Relaxed structures from a DFT study of the Σ5 (670)/(9-20)[001] asymmetric tilt grain boundary in fcc Cu

They can include metastable forms and reference structures, such as a clean host or a free molecule. Learned potentials proposed many of the starting structures, and made any amorphous part.

One form of the boundary (Cu139), relaxed in r2SCAN:
139
Lattice="3.5757 0 0 -1.7878 16.4829 -0.0058 0 -5.2348 27.5981" pbc="T T T"
Cu 0 15.212 0.054
Cu 0 12.687 0.165
Cu 0 10.176 0.45
Cu 0 7.658 0.686
Cu 0 5.147 0.963
Cu 0 0.1 1.238
Cu 0 2.636 1.174
Cu 1.788 14.052 1.355
Cu 1.788 11.52 1.572
Cu 1.788 9.014 1.837
Cu 1.788 6.492 2.081
Cu 1.788 3.989 2.375
Cu 1.788 1.481 2.454
Cu 0 12.876 2.649
Cu 0 15.413 2.57
Cu 0 10.365 2.991
Cu 0 7.845 3.19
Cu 0 5.332 3.496
Cu 0 0.291 3.682
Cu 0 2.859 3.743
Cu 1.788 14.285 3.879
Cu 1.788 11.7 4.135
Cu 1.788 9.189 4.388
Cu 1.788 6.664 4.617
Cu 1.788 1.726 4.943
Cu 1.788 4.173 4.994
Cu 0 13.108 5.024
Cu 1.788 -0.907 5.21
Cu 0 10.495 5.513
Cu 0 7.964 5.639
Cu 0 0.569 6.002
Cu 0 5.566 5.976
Cu 1.788 14.117 6.475
Cu 0 3.08 6.566
Cu 1.788 10.58 7.239
Cu 0 12.301 7.152
Cu 1.788 1.357 7.424
Cu 1.788 7.037 7.458
Cu 0 8.938 7.701
Cu 0 -0.393 8.055
Cu 0 5.33 8.273
Cu 0 14.453 8.274
Cu 1.788 3.634 8.455
Cu 1.788 12.714 8.728
Cu 0 1.923 9.025
Cu 0 10.92 9.115
Cu 1.788 9.147 9.373
Cu 1.788 0.131 9.62
Cu 0 7.417 9.601
Cu 1.788 5.737 9.958
Cu 0 -1.673 10.076
Cu 0 4.022 10.357
Cu 0 13.061 10.434
Cu 1.788 2.328 10.771
Cu 1.788 11.276 10.811
Cu 0 9.496 11.145
Cu 0 0.571 11.251
Cu 1.788 7.782 11.46
Cu 1.788 -1.232 11.722
Cu 0 6.101 11.791
Cu 1.788 13.441 12.138
Cu 1.788 4.417 12.155
Cu 0 2.709 12.545
Cu 0 11.65 12.521
Cu 1.788 9.883 12.904
Cu 1.788 0.968 12.953
Cu 0 8.154 13.269
Cu 0 -0.811 13.378
Cu 1.788 6.461 13.627
Cu 0 13.861 13.792
Cu 0 4.777 13.969
Cu 1.788 12.05 14.219
Cu 1.788 3.084 14.327
Cu 0 10.27 14.643
Cu 0 1.356 14.692
Cu 1.788 -0.412 15.075
Cu 1.788 8.529 15.052
Cu 0 6.822 15.442
Cu 0 -2.202 15.458
Cu 1.788 5.137 15.806
Cu 0 12.471 15.875
Cu 0 3.456 16.137
Cu 1.788 10.667 16.345
Cu 1.788 1.742 16.451
Cu 0 -0.038 16.786
Cu 0 8.91 16.825
Cu 1.788 -1.823 17.162
Cu 1.788 7.217 17.239
Cu 1.788 12.911 17.521
Cu 0 5.502 17.638
Cu 1.788 3.822 17.995
Cu 0 11.108 17.977
Cu 0 2.092 18.224
Cu 1.788 0.319 18.481
Cu 1.788 9.315 18.571
Cu 0 -1.476 18.868
Cu 0 7.604 19.141
Cu 1.788 -3.215 19.322
Cu 1.788 5.909 19.323
Cu 1.788 11.632 19.541
Cu 1.788 2.3 19.895
Cu 0 4.201 20.139
Cu 0 9.881 20.172
Cu 1.788 -1.062 20.444
Cu 0 0.658 20.357
Cu 1.788 8.158 21.031
Cu 0 -2.878 21.122
Cu 1.788 5.672 21.621
Cu 1.788 10.669 21.595
Cu 1.788 3.274 21.958
Cu 1.788 0.744 22.084
Cu 0 12.146 22.386
Cu 1.788 -1.869 22.572
Cu 0 7.066 22.602
Cu 0 9.513 22.653
Cu 0 4.574 22.979
Cu 0 2.05 23.209
Cu 0 -0.462 23.461
Cu 0 -3.047 23.717
Cu 1.788 8.379 23.853
Cu 1.788 10.947 23.914
Cu 1.788 5.906 24.1
Cu 1.788 3.393 24.406
Cu 1.788 0.874 24.605
Cu 1.788 -1.638 24.947
Cu 1.788 -4.174 25.026
Cu 0 9.757 25.143
Cu 0 7.25 25.222
Cu 0 4.746 25.516
Cu 0 2.224 25.759
Cu 0 -0.282 26.025
Cu 0 -2.814 26.242
Cu 1.788 8.603 26.422
Cu 1.788 11.139 26.359
Cu 1.788 6.092 26.633
Cu 1.788 3.58 26.91
Cu 1.788 1.063 27.146
Cu 1.788 -1.448 27.432
Cu 1.788 -3.974 27.543
